As3TeS2 (P-3m1)

This crystal was derived from Bi3TeS2 (P-3m1; itself a constructed crystal) by replacing Bi by As.

How was it computed?
VASP relaxed the cell in r2SCAN+D3(BJ), with PBE PAW potentials (S, As, Te), a 450 eV cutoff, Gaussian smearing of 0.1 eV. That geometry also served for the hybrid HSE06+D3(BJ) (VASP). A copy was also relaxed with rev-vdW-DF2 (VASP).

Computing times, on virtual CPUs of a shared AMD EPYC server
Method | k-points | One run
r2SCAN+D3(BJ) (VASP) | 8×8×1 | not given
r2SCAN+D3(BJ) (GPAW) | 8×8×1 | 9.9 min on 4 CPUs
rev-vdW-DF2 (VASP) | 8×8×1 | not given
HSE06+D3(BJ) (VASP) | 8×8×1 | not given
One run is the wall time to compute the 12-atom cell from scratch, at fixed geometry with those k-points, plus any analysis of its bands, orbitals and charges, which differs between methods. HSE06+D3(BJ) (VASP) takes its exact exchange from every second k-point along each axis.

A machine-learned potential finds that this structure, once disturbed, distorts and gains at least 14 meV per atom. Spin-orbit coupling is left out of the properties listed below, though the crystal holds Te. The formation energy's elemental references include the S8 molecule.

Where are the atoms?
{"space_group": "P-3m1 (No. 164)", "abc_angstrom": [3.73, 3.73, 22.714], "angles": [90, 90, 120], "sites": [["S", "2d", 0.3333, 0.6667, 0.0625], ["S", "2d", 0.6667, 0.3333, 0.1899], ["Te", "2c", 0, 0, 0.3361], ["As", "2c", 0, 0, 0.1187], ["As", "2d", 0.3333, 0.6667, 0.261], ["As", "2d", 0.6667, 0.3333, 0.4709]]}

What does the calculation predict?
Property | Method and value
Band gap (eV) | r2SCAN+D3(BJ) gives 0.48, HSE06+D3(BJ) gives 0.66, rev-vdW-DF2 gives 0.06
Formation energy (eV/atom) | r2SCAN+D3(BJ) gives −0.050, rev-vdW-DF2 gives −0.104
Volume per atom (Å³) | r2SCAN+D3(BJ) gives 22.81, rev-vdW-DF2 gives 22.76
Harmonic-mean electron mass (m_e) | r2SCAN+D3(BJ) gives 0.140

In r2SCAN+D3(BJ) the gap is nearly direct; the valence edge is mainly As p; the conduction edge is mainly As p and As s.